Relaxed structures: P42/mnm MgF2(100) on I4/mmm XeF2(110)

6 cells of MgF2(100) on 4 of XeF2(110), with [001] along [1-11]; the film is strained by +0.8% and −2.6% in the plane and +1.3% along its normal. The learned potential PET-MAD placed the film on the substrate, for up to three pairs of terminations. DFT then relaxed up to 6 Å on each side of the interface, with the rest of the substrate held and the rest of the film rigid, and the same atoms of each slab alone.

The interface (152 F, 48 Mg and 28 Xe atoms), relaxed in r2SCAN+rVV10:
228
Lattice="-9.1225 0 0 -2.8552 -8.9615 0 0 0 51.84" pbc="T T F"
Xe -7.421 -8.96 6.543
Xe -2.859 -8.96 6.543
F -8.982 -7.667 6.531
F -4.421 -7.667 6.531
F -6.713 -5.772 6.503
F -2.152 -5.772 6.503
Xe -8.274 -4.479 6.543
Xe -3.712 -4.479 6.543
F -9.835 -3.186 6.531
F -5.274 -3.186 6.531
F -7.566 -1.292 6.503
F -3.005 -1.292 6.503
F -8.563 -8.015 9.533
F -4.001 -8.015 9.533
Xe -10.129 -6.724 9.546
Xe -5.568 -6.724 9.546
F -7.131 -5.426 9.526
F -2.57 -5.426 9.526
F -9.416 -3.535 9.533
F -4.854 -3.535 9.533
Xe -6.421 -2.243 9.546
Xe -1.86 -2.243 9.546
F -7.984 -0.945 9.526
F -3.422 -0.945 9.526
F -8.975 -7.672 12.519
F -4.413 -7.672 12.519
F -6.711 -5.77 12.519
F -2.15 -5.77 12.519
Xe -8.269 -4.481 12.519
Xe -3.708 -4.481 12.519
F -9.828 -3.191 12.519
F -5.266 -3.191 12.519
F -7.564 -1.29 12.519
F -3.003 -1.29 12.519
Xe -4.561 0 12.519
Xe 0 0 12.519
F -8.565 -8.011 15.427
F -4.004 -8.011 15.427
Xe -10.123 -6.721 15.427
Xe -5.562 -6.721 15.427
F -7.12 -5.432 15.427
F -2.559 -5.432 15.427
F -9.418 -3.53 15.427
F -4.857 -3.53 15.427
Xe -6.415 -2.24 15.427
Xe -1.854 -2.24 15.427
F -7.973 -0.951 15.427
F -3.412 -0.951 15.427
F -8.975 -7.672 18.335
F -4.413 -7.672 18.335
F -6.711 -5.77 18.335
F -2.15 -5.77 18.335
Xe -8.269 -4.481 18.335
Xe -3.708 -4.481 18.335
F -9.828 -3.191 18.335
F -5.266 -3.191 18.335
F -7.564 -1.29 18.335
F -3.003 -1.29 18.335
Xe -4.561 0 18.335
Xe 0 0 18.335
F -4.933 -3.581 21.026
F -4.075 -8.081 21.067
F -8.569 -8.007 21.201
F -9.438 -3.529 21.189
Xe -6.43 -2.286 21.339
Xe -5.556 -6.766 21.367
Xe -10.121 -6.746 21.379
Xe -1.859 -2.273 21.415
F -2.545 -5.463 21.552
F -7.941 -0.984 21.649
F -7.076 -5.475 21.699
F -3.399 -1.003 21.687
F -4.175 -3.417 23.578
F -3.543 -7.459 23.661
F -5.841 -0.273 23.845
F -8.992 -4.687 23.936
Xe -3.045 -4.46 24.848
Xe -11.823 -8.813 24.855
Xe -7.402 -4.998 25.081
Xe -4.291 -0.508 25.063
F -8.149 -1.2 26.139
F -1.984 -5.534 26.217
F -5.75 -5.326 26.26
F -2.696 -0.753 26.335
F -7.121 -7.393 27.128
F -4.004 -7.348 27.069
F -4.169 -2.854 27.108
F -1.071 -2.934 27.058
F -10.018 -7.569 27.215
F -7.072 -3.117 27.277
Mg -8.647 -2.19 27.944
Mg -5.54 -6.598 27.953
Mg -2.455 -6.637 27.959
Mg -2.578 -2.108 27.956
Mg -8.59 -6.727 28.151
Mg -5.636 -2.236 28.16
F -10.078 -5.611 28.834
F -4.005 -5.588 28.814
F -7.143 -1.14 28.846
F -1.04 -1.11 28.787
F -7.091 -5.623 28.865
F -4.138 -1.125 28.864
F -11.563 -7.872 29.505
F -5.503 -7.883 29.476
F -8.631 -3.394 29.518
F -2.552 -3.387 29.482
F -8.528 -7.912 29.619
F -5.571 -3.437 29.615
Mg -3.961 -8.832 30.322
Mg -10.144 -4.341 30.342
Mg -10.063 -8.871 30.382
Mg -6.984 -8.861 30.392
Mg -7.112 -4.383 30.385
Mg -4.034 -4.395 30.376
F -8.627 -5.313 31.241
F -2.509 -5.308 31.239
F -8.72 -0.83 31.239
F -2.599 -0.829 31.232
F -5.566 -5.327 31.254
F -5.661 -0.851 31.253
F -10.086 -7.564 31.847
F -7.036 -7.555 31.844
F -4 -7.537 31.81
F -7.141 -3.072 31.84
F -4.081 -3.076 31.838
F -1.056 -3.068 31.831
Mg -8.57 -6.626 32.715
Mg -5.529 -6.626 32.715
Mg -2.488 -6.626 32.715
Mg -8.663 -2.145 32.715
Mg -5.622 -2.145 32.715
Mg -2.581 -2.145 32.715
F -10.099 -5.739 33.626
F -7.058 -5.739 33.626
F -4.017 -5.739 33.626
F -7.151 -1.258 33.626
F -4.11 -1.258 33.626
F -1.069 -1.258 33.626
F -11.572 -7.978 34.129
F -8.531 -7.978 34.129
F -5.49 -7.978 34.129
F -8.624 -3.497 34.129
F -5.583 -3.497 34.129
F -2.543 -3.497 34.129
Mg -10.043 -8.866 35.039
Mg -7.003 -8.866 35.039
Mg -3.962 -8.866 35.039
Mg -10.136 -4.386 35.039
Mg -7.095 -4.386 35.039
Mg -4.055 -4.386 35.039
F -8.607 -5.273 35.95
F -5.567 -5.273 35.95
F -2.526 -5.273 35.95
F -8.7 -0.792 35.95
F -5.659 -0.792 35.95
F -2.619 -0.792 35.95
F -10.082 -7.515 36.452
F -7.041 -7.515 36.452
F -4 -7.515 36.452
F -7.134 -3.034 36.452
F -4.093 -3.034 36.452
F -1.052 -3.034 36.452
Mg -8.57 -6.626 37.362
Mg -5.529 -6.626 37.362
Mg -2.488 -6.626 37.362
Mg -8.663 -2.145 37.362
Mg -5.622 -2.145 37.362
Mg -2.581 -2.145 37.362
F -10.099 -5.739 38.273
F -7.058 -5.739 38.273
F -4.017 -5.739 38.273
F -7.151 -1.258 38.273
F -4.11 -1.258 38.273
F -1.069 -1.258 38.273
F -11.572 -7.978 38.776
F -8.531 -7.978 38.776
F -5.49 -7.978 38.776
F -8.624 -3.497 38.776
F -5.583 -3.497 38.776
F -2.543 -3.497 38.776
Mg -10.043 -8.866 39.686
Mg -7.003 -8.866 39.686
Mg -3.962 -8.866 39.686
Mg -10.136 -4.386 39.686
Mg -7.095 -4.386 39.686
Mg -4.055 -4.386 39.686
F -8.607 -5.305 40.576
F -5.566 -5.305 40.576
F -2.525 -5.305 40.576
F -8.7 -0.824 40.576
F -5.659 -0.824 40.576
F -2.618 -0.824 40.576
F -10.081 -7.552 41.147
F -7.04 -7.552 41.147
F -4 -7.552 41.147
F -7.133 -3.071 41.147
F -4.093 -3.071 41.147
F -1.052 -3.071 41.147
Mg -8.569 -6.621 42.025
Mg -5.529 -6.621 42.025
Mg -2.488 -6.621 42.025
Mg -8.662 -2.14 42.025
Mg -5.622 -2.14 42.025
Mg -2.581 -2.14 42.025
F -10.098 -5.662 42.884
F -7.057 -5.662 42.884
F -4.016 -5.662 42.884
F -7.15 -1.181 42.884
F -4.109 -1.181 42.884
F -1.068 -1.181 42.884
F -11.576 -7.849 43.557
F -8.535 -7.849 43.557
F -5.494 -7.849 43.557
F -8.628 -3.368 43.557
F -5.587 -3.368 43.557
F -2.546 -3.368 43.557
Mg -10.047 -8.921 44.392
Mg -7.006 -8.921 44.392
Mg -3.965 -8.921 44.392
Mg -10.139 -4.44 44.392
Mg -7.099 -4.44 44.392
Mg -4.058 -4.44 44.392
F -8.618 -5.062 45.358
F -5.577 -5.062 45.358
F -2.536 -5.062 45.358
F -8.71 -0.581 45.358
F -5.67 -0.581 45.358
F -2.629 -0.581 45.358

The strained slab of P42/mnm MgF2(100) alone (96 F and 48 Mg atoms), relaxed in r2SCAN+rVV10:
144
Lattice="-9.1225 0 0 -2.8552 -8.9615 0 0 0 32" pbc="T T F"
F -10.101 -7.322 6.861
F -7.06 -7.322 6.861
F -4.019 -7.322 6.861
F -7.153 -2.841 6.861
F -4.112 -2.841 6.861
F -1.072 -2.841 6.861
Mg -8.582 -6.681 7.806
Mg -5.542 -6.681 7.806
Mg -2.501 -6.681 7.806
Mg -8.675 -2.2 7.806
Mg -5.634 -2.2 7.806
Mg -2.594 -2.2 7.806
F -10.112 -5.607 8.64
F -7.071 -5.607 8.64
F -4.03 -5.607 8.64
F -7.164 -1.126 8.64
F -4.123 -1.126 8.64
F -1.083 -1.126 8.64
F -11.582 -7.901 9.314
F -8.542 -7.901 9.314
F -5.501 -7.901 9.314
F -8.634 -3.421 9.314
F -5.594 -3.421 9.314
F -2.553 -3.421 9.314
Mg -10.054 -8.859 10.167
Mg -7.013 -8.859 10.167
Mg -3.973 -8.859 10.167
Mg -10.147 -4.378 10.167
Mg -7.106 -4.378 10.167
Mg -4.066 -4.378 10.167
F -8.619 -5.309 11.05
F -5.578 -5.309 11.05
F -2.537 -5.309 11.05
F -8.711 -0.829 11.05
F -5.67 -0.829 11.05
F -2.63 -0.829 11.05
F -10.091 -7.548 11.628
F -7.051 -7.548 11.628
F -4.01 -7.548 11.628
F -7.143 -3.068 11.628
F -4.103 -3.068 11.628
F -1.062 -3.068 11.628
Mg -8.58 -6.627 12.514
Mg -5.539 -6.627 12.514
Mg -2.498 -6.627 12.514
Mg -8.673 -2.146 12.514
Mg -5.632 -2.146 12.514
Mg -2.591 -2.146 12.514
F -10.109 -5.739 13.425
F -7.068 -5.739 13.425
F -4.027 -5.739 13.425
F -7.161 -1.259 13.425
F -4.12 -1.259 13.425
F -1.079 -1.259 13.425
F -11.582 -7.978 13.928
F -8.541 -7.978 13.928
F -5.5 -7.978 13.928
F -8.634 -3.498 13.928
F -5.593 -3.498 13.928
F -2.553 -3.498 13.928
Mg -10.053 -8.867 14.838
Mg -7.012 -8.867 14.838
Mg -3.972 -8.867 14.838
Mg -10.146 -4.386 14.838
Mg -7.105 -4.386 14.838
Mg -4.064 -4.386 14.838
F -8.617 -5.274 15.748
F -5.577 -5.274 15.748
F -2.536 -5.274 15.748
F -8.71 -0.793 15.748
F -5.669 -0.793 15.748
F -2.628 -0.793 15.748
F -10.092 -7.515 16.251
F -7.051 -7.515 16.251
F -4.01 -7.515 16.251
F -7.144 -3.034 16.251
F -4.103 -3.034 16.251
F -1.062 -3.034 16.251
Mg -8.58 -6.627 17.161
Mg -5.539 -6.627 17.161
Mg -2.498 -6.627 17.161
Mg -8.673 -2.146 17.161
Mg -5.632 -2.146 17.161
Mg -2.591 -2.146 17.161
F -10.109 -5.739 18.072
F -7.068 -5.739 18.072
F -4.027 -5.739 18.072
F -7.161 -1.259 18.072
F -4.12 -1.259 18.072
F -1.079 -1.259 18.072
F -11.582 -7.978 18.575
F -8.541 -7.978 18.575
F -5.5 -7.978 18.575
F -8.634 -3.498 18.575
F -5.593 -3.498 18.575
F -2.553 -3.498 18.575
Mg -10.053 -8.867 19.485
Mg -7.012 -8.867 19.485
Mg -3.972 -8.867 19.485
Mg -10.146 -4.386 19.485
Mg -7.105 -4.386 19.485
Mg -4.064 -4.386 19.485
F -8.617 -5.305 20.375
F -5.576 -5.305 20.375
F -2.535 -5.305 20.375
F -8.71 -0.825 20.375
F -5.669 -0.825 20.375
F -2.628 -0.825 20.375
F -10.091 -7.552 20.946
F -7.05 -7.552 20.946
F -4.01 -7.552 20.946
F -7.143 -3.072 20.946
F -4.103 -3.072 20.946
F -1.062 -3.072 20.946
Mg -8.579 -6.622 21.824
Mg -5.538 -6.622 21.824
Mg -2.498 -6.622 21.824
Mg -8.672 -2.141 21.824
Mg -5.631 -2.141 21.824
Mg -2.591 -2.141 21.824
F -10.108 -5.663 22.683
F -7.067 -5.663 22.683
F -4.026 -5.663 22.683
F -7.16 -1.182 22.683
F -4.119 -1.182 22.683
F -1.078 -1.182 22.683
F -11.585 -7.849 23.356
F -8.545 -7.849 23.356
F -5.504 -7.849 23.356
F -8.637 -3.369 23.356
F -5.597 -3.369 23.356
F -2.556 -3.369 23.356
Mg -10.056 -8.922 24.19
Mg -7.016 -8.922 24.19
Mg -3.975 -8.922 24.19
Mg -10.149 -4.441 24.19
Mg -7.109 -4.441 24.19
Mg -4.068 -4.441 24.19
F -8.628 -5.063 25.157
F -5.587 -5.063 25.157
F -2.546 -5.063 25.157
F -8.72 -0.582 25.157
F -5.68 -0.582 25.157
F -2.639 -0.582 25.157
